Relaxed crystal structures

Tl2CuAuO2 (F222), relaxed in r2SCAN+U:
{"group": "F222", "cell": {"a": 13.006, "b": 12.325, "c": 6.119}, "sites": [["Tl", "16k", 0.1461, 0.1456, 0.4936], ["Cu", "8e", 0.1578, 0, 0], ["Au", "8f", 0, 0.1456, 0], ["O", "16k", 0.1518, 0.1437, 0.0905]]}

Ag3Cu5O4 (C2/m), relaxed in r2SCAN+U:
{"group": "C2/m", "cell": {"a": 7.082, "b": 5.866, "c": 8.595, "beta": 99.66}, "sites": [["Ag", "2a", 0, 0, 0], ["Ag", "2b", 0, 0.5, 0], ["Ag", "2c", 0, 0, 0.5], ["Cu", "2d", 0, 0.5, 0.5], ["Cu", "8j", 0.2674, 0.2472, 0.2579], ["O", "4i", 0.7757, 0, 0.134], ["O", "4i", 0.2547, 0, 0.3863]]}

NaAg3Cu12O8 (R-3m), relaxed in r2SCAN+U:
{"group": "R-3m", "cell": {"a": 11.646, "c": 8.729}, "sites": [["Na", "3a", 0, 0, 0], ["Ag", "9e", 0.5, 0, 0], ["Cu", "18f", 0.2588, 0, 0], ["Cu", "18h", 0.2511, 0.7489, 0.0029], ["O", "6c", 0, 0, 0.2482], ["O", "18h", 0.4999, 0.5001, 0.2493]]}

Ag3Cu8AuO6 (C2/m), relaxed in r2SCAN+U:
{"group": "C2/m", "cell": {"a": 6.921, "b": 5.803, "c": 13.316, "beta": 102.64}, "sites": [["Ag", "2a", 0, 0, 0], ["Au", "2b", 0, 0.5, 0], ["Ag", "4i", 0.0016, 0, 0.3375], ["Cu", "4i", 0.501, 0, 0.3378], ["Cu", "8j", 0.2594, 0.2471, 0.1744], ["Cu", "4f", 0.25, 0.25, 0.5], ["O", "4i", 0.774, 0, 0.0924], ["O", "4i", 0.2466, 0, 0.2588], ["O", "4i", 0.756, 0, 0.4158]]}

Ag3Cu8AuO6 (P-1), relaxed in r2SCAN+U:
{"group": "P-1", "cell": {"a": 4.524, "b": 4.434, "c": 13.536, "alpha": 80.43, "beta": 79.61, "gamma": 80.3}, "sites": [["Ag", "1a", 0, 0, 0], ["Ag", "2i", 0.9976, 0.0045, 0.3257], ["Au", "1f", 0.5, 0, 0.5], ["Cu", "1g", 0, 0.5, 0.5], ["Cu", "1e", 0.5, 0.5, 0], ["Cu", "2i", 0.4925, 0.5133, 0.3245], ["Cu", "2i", 0.4978, 0.0026, 0.1627], ["Cu", "2i", 0.9991, 0.5014, 0.1626], ["O", "2i", 0.2441, 0.2422, 0.0791], ["O", "2i", 0.7545, 0.763, 0.2453], ["O", "2i", 0.229, 0.2648, 0.4051]]}

Ag3Cu8AuO6 (C2/m), relaxed in r2SCAN+U:
{"group": "C2/m", "cell": {"a": 6.919, "b": 5.863, "c": 12.937, "beta": 94.05}, "sites": [["Au", "2a", 0, 0, 0], ["Ag", "2b", 0, 0.5, 0], ["Ag", "4i", 0.0435, 0, 0.3356], ["Cu", "4i", 0.5501, 0, 0.3373], ["Cu", "8j", 0.3054, 0.2484, 0.1757], ["Cu", "4f", 0.25, 0.25, 0.5], ["O", "4i", 0.7755, 0, 0.0911], ["O", "4i", 0.3152, 0, 0.2617], ["O", "4i", 0.7813, 0, 0.4169]]}
